Relaxed structures: Pm-3m BaNbO3(100) on P4/mmm TiAlN2(001) [rock salt (100)]

1 cell of BaNbO3(100) on 2 of TiAlN2(001), with [001] along [110]; the film is strained by +1.1% and +1.1% in the plane and −0.4% along its normal. The learned potential PET-MAD placed the film on the substrate, for up to three pairs of terminations. DFT then relaxed up to 6 Å on each side of the interface, with the rest of the substrate held and the rest of the film rigid, and the same atoms of each slab alone.

The interface (6 Al, 3 Ba, 12 N, 3 Nb, 9 O and 6 Ti atoms), relaxed in r2SCAN+rVV10:
39
Lattice="2.9234 2.9234 0 -2.9234 2.9234 0 0 0 35.84" pbc="T T F"
N 1.457 1.462 6.549
N 1.457 4.386 6.549
Al 0 0.002 6.636
Al 0 2.926 6.636
Ti -1.462 1.462 8.707
Ti 1.461 1.462 8.707
N -0.001 2.923 8.714
N 2.923 2.923 8.714
Al 0 0 10.792
N -1.462 1.462 10.792
N 1.462 1.462 10.792
Al 0 2.923 10.792
N 0 0 12.888
Ti -1.461 1.462 12.906
Ti 1.462 1.462 12.906
N 0 2.923 12.881
N -1.461 1.461 15.003
Al -2.923 2.923 15.034
Al 0.001 2.923 15.044
N -1.461 4.385 15.003
N -2.923 2.923 17.028
N 0 2.923 17.003
Ti -1.461 1.461 17.214
Ti -1.461 4.385 17.214
Nb -2.923 2.923 19.24
O -1.461 1.461 19.29
O -1.461 4.384 19.29
O -2.923 2.923 21.301
Ba 0 2.923 21.267
O -1.461 1.461 23.319
Nb -2.923 2.923 23.315
O -1.461 4.384 23.319
O -2.923 2.923 25.347
Ba 0 2.923 25.305
Nb 0.001 0.001 27.388
O -1.46 1.463 27.383
O 1.462 1.462 27.383
Ba 0.007 2.928 29.267
O 2.918 2.919 29.381

The strained slab of Pm-3m BaNbO3(100) alone (3 Ba, 3 Nb and 9 O atoms), relaxed in r2SCAN+rVV10:
15
Lattice="2.9234 2.9234 0 -2.9234 2.9234 0 0 0 24" pbc="T T F"
O -1.463 1.465 6.954
O 1.459 1.463 6.955
Nb 2.92 2.926 7.024
Ba -0.003 2.926 8.892
O 2.921 2.925 8.94
O 1.459 1.463 10.98
Nb 2.921 2.925 10.97
O 1.459 4.387 10.98
Ba -0.002 2.925 12.978
O 2.921 2.925 13.021
Nb -0.001 0.004 15.062
O -1.462 1.465 15.057
O 1.46 1.464 15.057
Ba 0.004 2.93 16.941
O 2.916 2.921 17.055

The interface (6 Al, 3 Ba, 12 N, 3 Nb, 9 O and 6 Ti atoms), relaxed in r2SCAN+rVV10:
39
Lattice="2.9234 2.9234 0 -2.9234 2.9234 0 0 0 35.84" pbc="T T F"
Ti 1.457 1.46 6.644
N -0.005 2.923 6.595
N 2.918 2.923 6.595
Ti 1.457 4.384 6.644
Al 0 0 8.652
N 1.46 1.462 8.652
Al 0 2.924 8.652
N 1.46 4.385 8.652
N 0 0 10.731
Ti -1.462 1.462 10.731
Ti 1.462 1.462 10.731
N 0 2.923 10.731
N -1.461 1.462 12.83
N -1.461 4.385 12.827
Al -2.923 2.923 12.853
Al 0.001 2.923 12.853
N -2.922 2.923 14.92
N 0.001 2.923 14.92
Ti -1.461 1.461 14.963
Ti -1.461 4.385 14.974
N -1.46 4.384 16.987
N -1.46 1.461 17.061
Al -2.922 2.923 17.135
Al 0.002 2.922 17.135
O -2.922 2.923 19.079
O 0.001 2.923 19.079
Nb -1.46 1.461 19.212
O -1.461 1.461 21.192
Ba -1.461 4.384 21.164
Nb -1.461 1.461 23.216
O -2.923 2.923 23.21
O 0.001 2.923 23.21
Ba -1.461 4.384 25.216
O -1.461 1.461 25.258
Nb -1.46 1.463 27.299
O -2.921 2.925 27.295
O 0.001 2.924 27.295
Ba -1.455 4.39 29.179
O 1.457 4.38 29.292
